Relaxed crystal structures

Hf2ZrGaN (Cmcm), relaxed in r2SCAN:
{"group": "Cmcm", "cell": {"a": 3.359, "b": 11.22, "c": 8.801}, "sites": [["Hf", "8f", 0, 0.3716, 0.0455], ["Zr", "4c", 0, 0.0499, 0.25], ["Ga", "4c", 0, 0.7496, 0.25], ["N", "4a", 0, 0, 0]]}

Zr4BN (R-3m), relaxed in r2SCAN:
{"group": "R-3m", "cell": {"a": 3.367, "c": 32.03}, "sites": [["Zr", "6c", 0, 0, 0.371], ["Zr", "6c", 0, 0, 0.1252], ["B", "3b", 0, 0, 0.5], ["N", "3a", 0, 0, 0]]}
